Relaxed surfaces of Pd17Se15 (Pm-3m)

Miller indices refer to the conventional cell with roughly a = 10.7 Å. A slab's termination, or an adsorbate's site, needn't be the most stable one. Unless it was free, the lattice is the bulk crystal's, which may come from another functional.

A (110) slab (68 Pd and 60 Se atoms), relaxed in RPBE:
128
Lattice="10.873 0 0 0 15.3768 0 0 0 32.1203" pbc="T T F"
Se 5.437 15.287 7.543
Se 0 0.134 8.389
Pd 4.01 1.481 8.867
Pd 6.863 1.481 8.867
Pd 4.04 13.709 8.864
Pd 6.833 13.709 8.864
Se 1.861 2.495 9.641
Se 9.012 2.495 9.641
Se 1.829 12.892 9.699
Se 9.044 12.892 9.699
Pd 0 11.066 9.832
Se 2.162 9.422 10.144
Se 8.711 9.422 10.144
Pd 1.675 0.025 10.182
Pd 9.198 0.025 10.182
Se 2.443 6.024 10.193
Se 8.43 6.024 10.193
Pd 0 5.913 10.498
Pd 3.727 3.885 10.695
Pd 7.146 3.885 10.695
Se 5.437 2.078 10.76
Pd 3.593 11.466 10.806
Pd 7.28 11.466 10.806
Se 5.437 13.203 10.826
Pd 0 8.641 11.184
Pd 2.564 7.712 12.038
Pd 8.309 7.712 12.038
Se 0 4.135 12.146
Se 5.437 10.205 12.112
Pd 1.65 2.308 12.2
Pd 9.223 2.308 12.2
Se 5.437 5.165 12.158
Pd 5.437 7.691 12.298
Se 0 11.483 12.345
Pd 1.664 13.28 12.329
Pd 9.209 13.28 12.329
Pd 5.437 0.015 12.412
Se 2.891 0.091 12.418
Se 7.982 0.091 12.418
Pd 3.819 3.89 13.748
Pd 7.054 3.89 13.748
Pd 3.846 11.514 13.79
Pd 7.027 11.514 13.79
Se 2.503 5.971 13.853
Se 8.37 5.971 13.853
Se 2.487 9.454 13.885
Se 8.386 9.454 13.885
Pd 0 5.861 13.965
Pd 0 9.605 14.019
Se 5.437 1.956 14.19
Se 5.437 13.471 14.209
Pd 1.703 0.013 14.653
Pd 9.17 0.013 14.653
Se 1.833 2.584 14.745
Se 9.04 2.584 14.745
Se 5.437 7.752 14.806
Se 1.887 12.832 14.821
Se 8.986 12.832 14.821
Se 0 7.704 15.666
Pd 0 3.871 16.036
Pd 3.835 6.137 15.955
Pd 7.038 6.137 15.955
Pd 3.801 9.291 16.005
Pd 7.072 9.291 16.005
Pd 3.801 1.602 16.115
Pd 7.072 1.602 16.115
Pd 0 11.559 16.084
Pd 3.835 13.826 16.165
Pd 7.038 13.826 16.165
Se 0 0.016 16.455
Se 5.437 0.063 17.314
Se 1.887 5.144 17.299
Se 8.986 5.144 17.299
Se 1.833 10.272 17.376
Se 9.04 10.272 17.376
Pd 1.703 7.701 17.467
Pd 9.17 7.701 17.467
Se 5.437 5.782 17.912
Se 5.437 9.645 17.931
Pd 0 1.916 18.101
Se 2.487 1.765 18.235
Se 8.386 1.765 18.235
Pd 0 13.549 18.156
Pd 3.846 3.825 18.331
Pd 7.027 3.825 18.331
Se 2.503 13.66 18.268
Se 8.37 13.66 18.268
Pd 3.819 11.578 18.372
Pd 7.054 11.578 18.372
Pd 5.437 7.703 19.709
Se 2.891 7.78 19.702
Se 7.982 7.78 19.702
Pd 5.437 0.003 19.822
Se 0 3.795 19.775
Pd 1.664 5.592 19.792
Pd 9.209 5.592 19.792
Pd 1.65 9.997 19.92
Pd 9.223 9.997 19.92
Se 5.437 2.517 20.008
Se 0 11.823 19.975
Se 5.437 12.854 19.962
Pd 2.564 0.023 20.082
Pd 8.309 0.023 20.082
Pd 0 0.953 20.936
Pd 3.593 3.778 21.314
Pd 7.28 3.778 21.314
Se 5.437 5.514 21.294
Se 5.437 9.766 21.36
Pd 3.727 11.573 21.425
Pd 7.146 11.573 21.425
Pd 0 13.602 21.623
Pd 1.675 7.714 21.938
Pd 9.198 7.714 21.938
Se 2.443 13.713 21.928
Se 8.43 13.713 21.928
Se 2.162 1.734 21.977
Se 8.711 1.734 21.977
Pd 0 3.378 22.288
Se 1.829 5.203 22.421
Se 9.044 5.203 22.421
Se 1.861 10.184 22.479
Se 9.012 10.184 22.479
Pd 4.04 6.021 23.256
Pd 6.833 6.021 23.256
Pd 4.01 9.169 23.254
Pd 6.863 9.169 23.254
Se 0 7.822 23.731
Se 5.437 7.598 24.578

A (110) slab with H added as an adsorbate (1 H, 68 Pd and 60 Se atoms), relaxed in RPBE with the first 69 atoms held:
129
Lattice="10.873 0 0 0 15.3768 0 0 0 32.1203" pbc="T T F"
Se 5.437 15.287 6.293
Se 0 0.134 7.139
Pd 4.01 1.481 7.617
Pd 6.863 1.481 7.617
Pd 4.04 13.709 7.614
Pd 6.833 13.709 7.614
Se 1.861 2.495 8.391
Se 9.012 2.495 8.391
Se 1.829 12.892 8.449
Se 9.044 12.892 8.449
Pd 0 11.066 8.582
Pd 1.675 0.025 8.932
Pd 9.198 0.025 8.932
Se 2.443 6.024 8.943
Se 8.43 6.024 8.943
Se 2.162 9.422 8.894
Se 8.711 9.422 8.894
Pd 0 5.913 9.248
Pd 3.727 3.885 9.445
Pd 7.146 3.885 9.445
Se 5.437 2.078 9.51
Pd 3.593 11.466 9.556
Pd 7.28 11.466 9.556
Se 5.437 13.203 9.576
Pd 0 8.641 9.934
Pd 2.564 7.712 10.788
Pd 8.309 7.712 10.788
Se 0 4.135 10.896
Se 5.437 5.165 10.908
Se 5.437 10.205 10.862
Pd 1.65 2.308 10.95
Pd 9.223 2.308 10.95
Pd 5.437 7.691 11.048
Se 0 11.483 11.095
Pd 1.664 13.28 11.079
Pd 9.209 13.28 11.079
Pd 5.437 0.015 11.162
Se 2.891 0.091 11.168
Se 7.982 0.091 11.168
Pd 3.819 3.89 12.498
Pd 7.054 3.89 12.498
Pd 3.846 11.514 12.54
Pd 7.027 11.514 12.54
Se 2.503 5.971 12.603
Se 8.37 5.971 12.603
Se 2.487 9.454 12.635
Se 8.386 9.454 12.635
Pd 0 5.861 12.715
Pd 0 9.605 12.769
Se 5.437 1.956 12.94
Se 5.437 13.471 12.959
Pd 1.703 0.013 13.403
Pd 9.17 0.013 13.403
Se 1.833 2.584 13.495
Se 9.04 2.584 13.495
Se 5.437 7.752 13.556
Se 1.887 12.832 13.571
Se 8.986 12.832 13.571
Se 0 7.704 14.416
Pd 3.835 6.137 14.705
Pd 7.038 6.137 14.705
Pd 0 3.871 14.786
Pd 3.801 9.291 14.755
Pd 7.072 9.291 14.755
Pd 0 11.559 14.834
Pd 3.801 1.602 14.865
Pd 7.072 1.602 14.865
Pd 3.835 13.826 14.915
Pd 7.038 13.826 14.915
Se 0 0.022 15.197
Se 1.888 5.155 16.048
Se 8.985 5.155 16.048
Se 5.437 0.067 16.062
Se 1.831 10.269 16.124
Se 9.042 10.269 16.124
Pd 1.675 7.702 16.272
Pd 9.198 7.702 16.272
Se 5.437 5.815 16.671
Se 5.437 9.639 16.685
Pd 0 1.926 16.839
Pd 0 13.561 16.894
Se 2.488 1.779 16.973
Se 8.385 1.779 16.973
Se 2.504 13.664 17.01
Se 8.369 13.664 17.01
Pd 3.856 3.841 17.053
Pd 7.017 3.841 17.053
Pd 3.829 11.582 17.106
Pd 7.044 11.582 17.106
Se 0 3.798 18.509
Pd 1.642 5.623 18.543
Pd 9.231 5.623 18.543
Pd 5.437 7.728 18.499
Se 2.855 7.812 18.543
Se 8.018 7.812 18.543
Pd 5.437 0.015 18.572
Se 5.437 2.52 18.746
Pd 1.645 10.04 18.672
Pd 9.228 10.04 18.672
Se 0 11.864 18.726
Se 5.437 12.872 18.713
Pd 2.565 0.037 18.816
Pd 8.308 0.037 18.816
Pd 0 0.957 19.663
Pd 3.598 3.773 20.019
Pd 7.276 3.773 20.019
Se 5.437 5.519 20.028
Se 5.437 9.795 20.122
Pd 3.726 11.618 20.146
Pd 7.147 11.618 20.146
Pd 0 13.63 20.383
Se 2.163 1.741 20.705
Se 8.71 1.741 20.705
Se 2.446 13.749 20.671
Se 8.427 13.749 20.671
Pd 1.669 7.725 20.826
Pd 9.204 7.725 20.826
Pd 0 3.37 21.023
Se 1.847 5.176 21.142
Se 9.026 5.176 21.142
Se 1.897 10.223 21.207
Se 8.976 10.223 21.207
Pd 4.052 5.983 22.01
Pd 6.821 5.983 22.01
Pd 4.02 9.165 22.011
Pd 6.853 9.165 22.011
Se 0 7.652 22.707
H 0 9.092 23.095
Se 5.437 7.575 23.315

A (110) slab with H added as an adsorbate (1 H, 68 Pd and 60 Se atoms), relaxed in RPBE with the first 69 atoms held:
129
Lattice="10.873 0 0 0 15.3768 0 0 0 32.1203" pbc="T T F"
Se 5.437 15.287 6.293
Se 0 0.134 7.139
Pd 4.01 1.481 7.617
Pd 6.863 1.481 7.617
Pd 4.04 13.709 7.614
Pd 6.833 13.709 7.614
Se 1.861 2.495 8.391
Se 9.012 2.495 8.391
Se 1.829 12.892 8.449
Se 9.044 12.892 8.449
Pd 0 11.066 8.582
Pd 1.675 0.025 8.932
Pd 9.198 0.025 8.932
Se 2.443 6.024 8.943
Se 8.43 6.024 8.943
Se 2.162 9.422 8.894
Se 8.711 9.422 8.894
Pd 0 5.913 9.248
Pd 3.727 3.885 9.445
Pd 7.146 3.885 9.445
Se 5.437 2.078 9.51
Pd 3.593 11.466 9.556
Pd 7.28 11.466 9.556
Se 5.437 13.203 9.576
Pd 0 8.641 9.934
Pd 2.564 7.712 10.788
Pd 8.309 7.712 10.788
Se 0 4.135 10.896
Se 5.437 5.165 10.908
Se 5.437 10.205 10.862
Pd 1.65 2.308 10.95
Pd 9.223 2.308 10.95
Pd 5.437 7.691 11.048
Se 0 11.483 11.095
Pd 1.664 13.28 11.079
Pd 9.209 13.28 11.079
Pd 5.437 0.015 11.162
Se 2.891 0.091 11.168
Se 7.982 0.091 11.168
Pd 3.819 3.89 12.498
Pd 7.054 3.89 12.498
Pd 3.846 11.514 12.54
Pd 7.027 11.514 12.54
Se 2.503 5.971 12.603
Se 8.37 5.971 12.603
Se 2.487 9.454 12.635
Se 8.386 9.454 12.635
Pd 0 5.861 12.715
Pd 0 9.605 12.769
Se 5.437 1.956 12.94
Se 5.437 13.471 12.959
Pd 1.703 0.013 13.403
Pd 9.17 0.013 13.403
Se 1.833 2.584 13.495
Se 9.04 2.584 13.495
Se 5.437 7.752 13.556
Se 1.887 12.832 13.571
Se 8.986 12.832 13.571
Se 0 7.704 14.416
Pd 3.835 6.137 14.705
Pd 7.038 6.137 14.705
Pd 0 3.871 14.786
Pd 3.801 9.291 14.755
Pd 7.072 9.291 14.755
Pd 0 11.559 14.834
Pd 3.801 1.602 14.865
Pd 7.072 1.602 14.865
Pd 3.835 13.826 14.915
Pd 7.038 13.826 14.915
Se 0 0.02 15.209
Se 9.006 5.163 16.027
Se 5.437 0.069 16.065
Se 1.868 5.157 16.089
Se 9.041 10.273 16.128
Pd 9.195 7.71 16.223
Se 1.817 10.254 16.153
Pd 1.672 7.696 16.274
Se 5.438 5.816 16.666
Se 5.431 9.636 16.685
Pd 0.001 1.885 16.891
Pd 10.868 13.549 16.903
Se 2.503 1.794 16.968
Se 8.386 1.777 16.97
Se 2.493 13.655 16.996
Se 8.368 13.654 17.007
Pd 3.855 3.859 17.077
Pd 7.056 3.862 17.067
Pd 3.834 11.582 17.093
Pd 7.034 11.577 17.123
Pd 9.21 5.542 18.532
Pd 5.423 7.738 18.471
Se 8.025 7.771 18.47
Pd 5.446 0.068 18.579
Pd 1.591 5.582 18.649
Se 2.804 7.796 18.568
Se 5.486 2.599 18.712
Se 10.854 3.695 18.687
Pd 1.628 10.04 18.718
Pd 9.235 10.052 18.68
Se 5.423 12.901 18.725
Pd 8.272 0.043 18.785
Pd 2.626 0.058 18.761
Se 0.005 11.907 18.79
Pd 7.398 3.851 20.033
Se 5.638 5.645 20.037
Pd 3.727 3.878 20.051
Se 5.313 9.837 20.092
Pd 3.642 11.685 20.092
Pd 7.121 11.619 20.187
Pd 0.039 1.63 20.292
Pd 10.857 13.902 20.274
Se 2.514 1.726 20.602
Pd 9.233 7.828 20.632
Se 8.47 1.705 20.664
Se 2.441 13.823 20.656
Se 8.385 13.797 20.674
Pd 1.645 7.607 20.894
Pd 10.113 4.325 21.012
H 0.025 0.082 21.062
Se 1.894 5.141 21.211
Se 8.985 10.297 21.21
Se 1.919 10.162 21.269
Pd 7.263 6.167 21.855
Pd 6.845 9.294 21.917
Pd 4.239 5.954 22.013
Pd 4.032 9.007 22.008
Se 10.662 7.653 22.621
Se 9.401 5.574 22.956
Se 5.666 7.571 23.257

A (110) slab (68 Pd and 60 Se atoms), relaxed in RPBE with the first 69 atoms held:
128
Lattice="10.873 0 0 0 15.3768 0 0 0 32.1203" pbc="T T F"
Se 5.437 15.287 6.293
Se 0 0.134 7.139
Pd 4.01 1.481 7.617
Pd 6.863 1.481 7.617
Pd 4.04 13.709 7.614
Pd 6.833 13.709 7.614
Se 1.861 2.495 8.391
Se 9.012 2.495 8.391
Se 1.829 12.892 8.449
Se 9.044 12.892 8.449
Pd 0 11.066 8.582
Pd 1.675 0.025 8.932
Pd 9.198 0.025 8.932
Se 2.443 6.024 8.943
Se 8.43 6.024 8.943
Se 2.162 9.422 8.894
Se 8.711 9.422 8.894
Pd 0 5.913 9.248
Pd 3.727 3.885 9.445
Pd 7.146 3.885 9.445
Se 5.437 2.078 9.51
Pd 3.593 11.466 9.556
Pd 7.28 11.466 9.556
Se 5.437 13.203 9.576
Pd 0 8.641 9.934
Pd 2.564 7.712 10.788
Pd 8.309 7.712 10.788
Se 0 4.135 10.896
Se 5.437 5.165 10.908
Se 5.437 10.205 10.862
Pd 1.65 2.308 10.95
Pd 9.223 2.308 10.95
Pd 5.437 7.691 11.048
Se 0 11.483 11.095
Pd 1.664 13.28 11.079
Pd 9.209 13.28 11.079
Pd 5.437 0.015 11.162
Se 2.891 0.091 11.168
Se 7.982 0.091 11.168
Pd 3.819 3.89 12.498
Pd 7.054 3.89 12.498
Pd 3.846 11.514 12.54
Pd 7.027 11.514 12.54
Se 2.503 5.971 12.603
Se 8.37 5.971 12.603
Se 2.487 9.454 12.635
Se 8.386 9.454 12.635
Pd 0 5.861 12.715
Pd 0 9.605 12.769
Se 5.437 1.956 12.94
Se 5.437 13.471 12.959
Pd 1.703 0.013 13.403
Pd 9.17 0.013 13.403
Se 1.833 2.584 13.495
Se 9.04 2.584 13.495
Se 5.437 7.752 13.556
Se 1.887 12.832 13.571
Se 8.986 12.832 13.571
Se 0 7.704 14.416
Pd 3.835 6.137 14.705
Pd 7.038 6.137 14.705
Pd 0 3.871 14.786
Pd 3.801 9.291 14.755
Pd 7.072 9.291 14.755
Pd 0 11.559 14.834
Pd 3.801 1.602 14.865
Pd 7.072 1.602 14.865
Pd 3.835 13.826 14.915
Pd 7.038 13.826 14.915
Se 0 0.021 15.205
Se 9.009 5.163 16.029
Se 5.436 0.067 16.064
Se 1.872 5.155 16.087
Se 9.04 10.274 16.129
Pd 9.192 7.711 16.223
Se 1.813 10.255 16.157
Pd 1.676 7.694 16.27
Se 5.44 5.817 16.666
Se 5.429 9.641 16.689
Pd 0.003 1.89 16.882
Pd 10.865 13.547 16.892
Se 2.504 1.794 16.966
Se 8.391 1.774 16.969
Se 2.489 13.66 16.996
Se 8.365 13.658 17.008
Pd 3.863 3.855 17.07
Pd 7.059 3.86 17.059
Pd 3.828 11.586 17.094
Pd 7.035 11.579 17.131
Pd 9.218 5.56 18.522
Pd 5.42 7.739 18.477
Se 8.011 7.785 18.47
Pd 5.449 0.064 18.581
Pd 1.6 5.589 18.632
Se 2.811 7.805 18.563
Se 5.501 2.589 18.712
Se 10.851 3.717 18.651
Pd 1.632 10.05 18.719
Pd 9.224 10.059 18.678
Se 5.413 12.901 18.726
Pd 8.291 0.044 18.8
Pd 2.61 0.065 18.772
Se 10.871 11.904 18.77
Pd 7.422 3.824 20.034
Pd 3.738 3.863 20.044
Se 5.662 5.625 20.025
Se 5.278 9.835 20.119
Pd 3.626 11.705 20.104
Pd 0.067 1.609 20.153
Pd 7.091 11.613 20.209
Pd 10.826 13.85 20.256
Se 2.498 1.726 20.607
Pd 9.219 7.823 20.628
Se 8.534 1.685 20.686
Se 2.384 13.833 20.661
Se 8.385 13.789 20.682
Pd 1.647 7.592 20.869
Pd 10.134 4.288 20.975
Se 1.924 5.135 21.205
Se 8.962 10.29 21.214
Se 1.928 10.149 21.275
Pd 7.275 6.146 21.847
Pd 6.83 9.273 21.92
Pd 4.268 5.906 22.008
Pd 4.014 8.95 22.021
Se 10.666 7.614 22.596
Se 9.415 5.527 22.94
Se 5.672 7.53 23.26

A (110) slab with CO added as an adsorbate (1 C, 1 O, 68 Pd and 60 Se atoms), relaxed in RPBE with the first 69 atoms held:
130
Lattice="10.873 0 0 0 15.3768 0 0 0 32.1203" pbc="T T F"
Se 5.437 15.287 6.293
Se 0 0.134 7.139
Pd 4.01 1.481 7.617
Pd 6.863 1.481 7.617
Pd 4.04 13.709 7.614
Pd 6.833 13.709 7.614
Se 1.861 2.495 8.391
Se 9.012 2.495 8.391
Se 1.829 12.892 8.449
Se 9.044 12.892 8.449
Pd 0 11.066 8.582
Pd 1.675 0.025 8.932
Pd 9.198 0.025 8.932
Se 2.443 6.024 8.943
Se 8.43 6.024 8.943
Se 2.162 9.422 8.894
Se 8.711 9.422 8.894
Pd 0 5.913 9.248
Pd 3.727 3.885 9.445
Pd 7.146 3.885 9.445
Se 5.437 2.078 9.51
Pd 3.593 11.466 9.556
Pd 7.28 11.466 9.556
Se 5.437 13.203 9.576
Pd 0 8.641 9.934
Pd 2.564 7.712 10.788
Pd 8.309 7.712 10.788
Se 0 4.135 10.896
Se 5.437 5.165 10.908
Se 5.437 10.205 10.862
Pd 1.65 2.308 10.95
Pd 9.223 2.308 10.95
Pd 5.437 7.691 11.048
Se 0 11.483 11.095
Pd 1.664 13.28 11.079
Pd 9.209 13.28 11.079
Pd 5.437 0.015 11.162
Se 2.891 0.091 11.168
Se 7.982 0.091 11.168
Pd 3.819 3.89 12.498
Pd 7.054 3.89 12.498
Pd 3.846 11.514 12.54
Pd 7.027 11.514 12.54
Se 2.503 5.971 12.603
Se 8.37 5.971 12.603
Se 2.487 9.454 12.635
Se 8.386 9.454 12.635
Pd 0 5.861 12.715
Pd 0 9.605 12.769
Se 5.437 1.956 12.94
Se 5.437 13.471 12.959
Pd 1.703 0.013 13.403
Pd 9.17 0.013 13.403
Se 1.833 2.584 13.495
Se 9.04 2.584 13.495
Se 5.437 7.752 13.556
Se 1.887 12.832 13.571
Se 8.986 12.832 13.571
Se 0 7.704 14.416
Pd 3.835 6.137 14.705
Pd 7.038 6.137 14.705
Pd 0 3.871 14.786
Pd 3.801 9.291 14.755
Pd 7.072 9.291 14.755
Pd 0 11.559 14.834
Pd 3.801 1.602 14.865
Pd 7.072 1.602 14.865
Pd 3.835 13.826 14.915
Pd 7.038 13.826 14.915
Se 0 0.021 15.207
Se 1.865 5.161 16.025
Se 5.436 0.067 16.063
Se 9.007 5.157 16.092
Se 1.823 10.273 16.136
Pd 1.676 7.708 16.221
Se 9.061 10.257 16.161
Pd 9.201 7.696 16.277
Se 5.437 5.821 16.66
Se 5.443 9.641 16.68
Pd 0.003 1.879 16.904
Pd 0.005 13.56 16.917
Se 2.489 1.774 16.974
Se 8.374 1.794 16.968
Pd 3.825 3.86 17.047
Se 2.504 13.657 17.013
Se 8.382 13.659 16.998
Pd 7.015 3.857 17.063
Pd 3.837 11.577 17.119
Pd 7.038 11.586 17.086
Pd 1.647 5.566 18.519
Pd 5.453 7.747 18.464
Se 2.842 7.8 18.467
Pd 5.425 0.064 18.575
Se 8.078 7.813 18.574
Se 5.392 2.6 18.693
Se 0.024 3.7 18.694
Pd 9.294 5.592 18.653
Pd 1.636 10.079 18.693
Pd 9.245 10.062 18.729
Se 5.443 12.89 18.716
Pd 2.606 0.043 18.787
Pd 8.241 0.061 18.753
Se 10.866 11.938 18.825
Pd 3.487 3.869 19.986
Pd 7.144 3.892 20.028
Se 5.232 5.66 20.017
Se 5.567 9.811 20.11
Pd 7.216 11.66 20.077
Pd 3.765 11.593 20.192
Pd 0.015 13.913 20.442
Pd 10.825 1.566 20.477
Se 8.301 1.723 20.605
Pd 1.63 7.815 20.63
Se 8.373 13.81 20.642
Se 2.448 1.727 20.659
Se 2.544 13.787 20.677
Pd 9.221 7.594 20.914
Pd 0.769 4.311 20.982
Se 8.962 5.137 21.222
Se 1.89 10.28 21.227
Se 8.944 10.145 21.282
C 10.85 0.029 21.845
Pd 3.595 6.148 21.84
Pd 4.024 9.268 21.928
Pd 6.609 5.912 22.017
Pd 6.84 8.965 22.023
Se 0.219 7.601 22.621
O 10.839 0.056 23.014
Se 1.482 5.519 22.967
Se 5.197 7.536 23.265

A (110) slab with CO added as an adsorbate (1 C, 1 O, 68 Pd and 60 Se atoms), relaxed in RPBE with the first 69 atoms held:
130
Lattice="10.873 0 0 0 15.3768 0 0 0 32.1203" pbc="T T F"
Se 5.437 15.287 6.293
Se 0 0.134 7.139
Pd 4.01 1.481 7.617
Pd 6.863 1.481 7.617
Pd 4.04 13.709 7.614
Pd 6.833 13.709 7.614
Se 1.861 2.495 8.391
Se 9.012 2.495 8.391
Se 1.829 12.892 8.449
Se 9.044 12.892 8.449
Pd 0 11.066 8.582
Pd 1.675 0.025 8.932
Pd 9.198 0.025 8.932
Se 2.443 6.024 8.943
Se 8.43 6.024 8.943
Se 2.162 9.422 8.894
Se 8.711 9.422 8.894
Pd 0 5.913 9.248
Pd 3.727 3.885 9.445
Pd 7.146 3.885 9.445
Se 5.437 2.078 9.51
Pd 3.593 11.466 9.556
Pd 7.28 11.466 9.556
Se 5.437 13.203 9.576
Pd 0 8.641 9.934
Pd 2.564 7.712 10.788
Pd 8.309 7.712 10.788
Se 0 4.135 10.896
Se 5.437 5.165 10.908
Se 5.437 10.205 10.862
Pd 1.65 2.308 10.95
Pd 9.223 2.308 10.95
Pd 5.437 7.691 11.048
Se 0 11.483 11.095
Pd 1.664 13.28 11.079
Pd 9.209 13.28 11.079
Pd 5.437 0.015 11.162
Se 2.891 0.091 11.168
Se 7.982 0.091 11.168
Pd 3.819 3.89 12.498
Pd 7.054 3.89 12.498
Pd 3.846 11.514 12.54
Pd 7.027 11.514 12.54
Se 2.503 5.971 12.603
Se 8.37 5.971 12.603
Se 2.487 9.454 12.635
Se 8.386 9.454 12.635
Pd 0 5.861 12.715
Pd 0 9.605 12.769
Se 5.437 1.956 12.94
Se 5.437 13.471 12.959
Pd 1.703 0.013 13.403
Pd 9.17 0.013 13.403
Se 1.833 2.584 13.495
Se 9.04 2.584 13.495
Se 5.437 7.752 13.556
Se 1.887 12.832 13.571
Se 8.986 12.832 13.571
Se 0 7.704 14.416
Pd 3.835 6.137 14.705
Pd 7.038 6.137 14.705
Pd 0 3.871 14.786
Pd 3.801 9.291 14.755
Pd 7.072 9.291 14.755
Pd 0 11.559 14.834
Pd 3.801 1.602 14.865
Pd 7.072 1.602 14.865
Pd 3.835 13.826 14.915
Pd 7.038 13.826 14.915
Se 0.002 15.371 15.189
Se 5.435 0.069 16.067
Se 9.008 5.148 16.054
Se 1.865 5.167 16.09
Se 1.831 10.285 16.134
Se 9.048 10.27 16.133
Pd 1.696 7.713 16.212
Pd 9.188 7.706 16.222
Se 5.446 5.799 16.673
Se 5.428 9.651 16.674
Pd 0.005 1.875 16.834
Pd 0.008 13.557 16.918
Se 2.492 1.792 16.981
Se 8.383 1.756 16.975
Se 8.382 13.643 16.998
Se 2.503 13.694 17.032
Pd 7.035 3.832 17.084
Pd 3.836 3.867 17.117
Pd 3.828 11.606 17.11
Pd 7.047 11.574 17.099
Pd 5.45 7.726 18.459
Se 8.035 7.746 18.475
Se 2.869 7.788 18.452
Pd 5.419 0.033 18.576
Se 0.033 3.688 18.582
Pd 1.68 5.548 18.631
Pd 9.247 5.506 18.558
Se 5.44 2.565 18.748
Pd 1.65 10.027 18.684
Pd 9.268 9.981 18.677
Se 5.443 12.871 18.712
Pd 2.511 0.089 18.834
Se 0.005 11.887 18.791
Pd 8.283 15.37 18.799
Pd 10.806 1.215 19.736
Pd 7.296 3.778 20.082
Pd 3.731 3.906 20.144
Se 5.579 5.612 20.103
Se 5.386 9.761 20.098
Pd 7.15 11.52 20.127
Pd 3.714 11.606 20.126
Se 8.546 1.67 20.641
Pd 9.256 7.713 20.721
Pd 1.685 7.759 20.713
Pd 10.862 13.587 20.669
Se 8.316 13.68 20.671
Se 2.532 13.757 20.682
Se 2.278 1.862 20.767
Pd 0.362 3.523 21.102
Se 9.165 5.14 21.136
Se 1.888 10.22 21.242
Se 9.032 10.179 21.225
Se 2.015 5.356 21.379
Pd 7.037 6.183 22.043
Pd 4.018 9.128 22.034
Pd 6.861 9.281 21.994
Pd 4.263 5.997 22.129
C 10.851 14.612 22.294
Se 0.03 7.784 22.53
O 10.847 15.078 23.345
Se 5.562 7.684 23.389

A (110) slab with CO added as an adsorbate (1 C, 1 O, 68 Pd and 60 Se atoms), relaxed in RPBE with the first 69 atoms held:
130
Lattice="10.873 0 0 0 15.3768 0 0 0 32.1203" pbc="T T F"
Se 5.437 15.287 6.293
Se 0 0.134 7.139
Pd 4.01 1.481 7.617
Pd 6.863 1.481 7.617
Pd 4.04 13.709 7.614
Pd 6.833 13.709 7.614
Se 1.861 2.495 8.391
Se 9.012 2.495 8.391
Se 1.829 12.892 8.449
Se 9.044 12.892 8.449
Pd 0 11.066 8.582
Pd 1.675 0.025 8.932
Pd 9.198 0.025 8.932
Se 2.443 6.024 8.943
Se 8.43 6.024 8.943
Se 2.162 9.422 8.894
Se 8.711 9.422 8.894
Pd 0 5.913 9.248
Pd 3.727 3.885 9.445
Pd 7.146 3.885 9.445
Se 5.437 2.078 9.51
Pd 3.593 11.466 9.556
Pd 7.28 11.466 9.556
Se 5.437 13.203 9.576
Pd 0 8.641 9.934
Pd 2.564 7.712 10.788
Pd 8.309 7.712 10.788
Se 0 4.135 10.896
Se 5.437 5.165 10.908
Se 5.437 10.205 10.862
Pd 1.65 2.308 10.95
Pd 9.223 2.308 10.95
Pd 5.437 7.691 11.048
Se 0 11.483 11.095
Pd 1.664 13.28 11.079
Pd 9.209 13.28 11.079
Pd 5.437 0.015 11.162
Se 2.891 0.091 11.168
Se 7.982 0.091 11.168
Pd 3.819 3.89 12.498
Pd 7.054 3.89 12.498
Pd 3.846 11.514 12.54
Pd 7.027 11.514 12.54
Se 2.503 5.971 12.603
Se 8.37 5.971 12.603
Se 2.487 9.454 12.635
Se 8.386 9.454 12.635
Pd 0 5.861 12.715
Pd 0 9.605 12.769
Se 5.437 1.956 12.94
Se 5.437 13.471 12.959
Pd 1.703 0.013 13.403
Pd 9.17 0.013 13.403
Se 1.833 2.584 13.495
Se 9.04 2.584 13.495
Se 5.437 7.752 13.556
Se 1.887 12.832 13.571
Se 8.986 12.832 13.571
Se 0 7.704 14.416
Pd 3.835 6.137 14.705
Pd 7.038 6.137 14.705
Pd 0 3.871 14.786
Pd 3.801 9.291 14.755
Pd 7.072 9.291 14.755
Pd 0 11.559 14.834
Pd 3.801 1.602 14.865
Pd 7.072 1.602 14.865
Pd 3.835 13.826 14.915
Pd 7.038 13.826 14.915
Se 0.003 15.361 15.19
Se 8.982 5.145 16.036
Se 1.876 5.176 16.032
Se 5.434 0.085 16.074
Se 9.046 10.262 16.126
Pd 1.683 7.715 16.246
Pd 9.185 7.699 16.234
Se 1.845 10.28 16.155
Se 5.442 5.827 16.688
Se 5.424 9.646 16.696
Pd 10.867 1.871 16.807
Pd 0.021 13.531 16.907
Se 2.488 1.829 16.959
Se 8.367 1.773 16.971
Se 8.39 13.644 16.993
Se 2.517 13.706 17.03
Pd 7.007 3.846 17.1
Pd 3.849 11.623 17.119
Pd 7.054 11.575 17.129
Pd 3.821 3.908 17.151
Se 10.848 3.678 18.503
Pd 1.61 5.528 18.506
Pd 9.265 5.572 18.514
Se 2.85 7.728 18.537
Pd 5.417 7.731 18.523
Se 8.01 7.788 18.495
Pd 5.432 0.091 18.583
Pd 1.686 9.993 18.716
Pd 9.233 10.029 18.664
Se 5.467 12.908 18.714
Pd 8.292 0.024 18.787
Pd 2.537 0.155 18.808
Se 5.405 2.618 18.825
Se 0.031 11.846 18.755
Pd 10.835 1.321 19.918
Pd 7.36 3.804 20.106
Se 5.534 5.581 20.103
Pd 3.696 11.73 20.102
Se 5.275 9.754 20.238
Pd 7.082 11.569 20.224
Pd 3.592 4.001 20.27
Pd 10.839 13.78 20.267
Se 2.415 13.855 20.645
Se 8.505 1.634 20.663
Pd 9.279 7.746 20.707
Se 8.397 13.737 20.658
Se 2.287 1.815 20.765
Pd 0.778 3.906 20.843
Pd 1.755 7.771 20.843
Se 9.277 5.167 21.078
Se 9.035 10.249 21.19
Se 1.963 10.326 21.259
Pd 7.112 6.171 21.927
Pd 6.936 9.298 22.048
Se 1.995 5.597 22.086
Pd 4.366 6.094 22.165
Pd 4.041 9.329 22.419
Se 0.003 7.772 22.564
Se 5.795 7.62 23.453
C 3.301 9.653 24.185
O 2.89 9.916 25.226
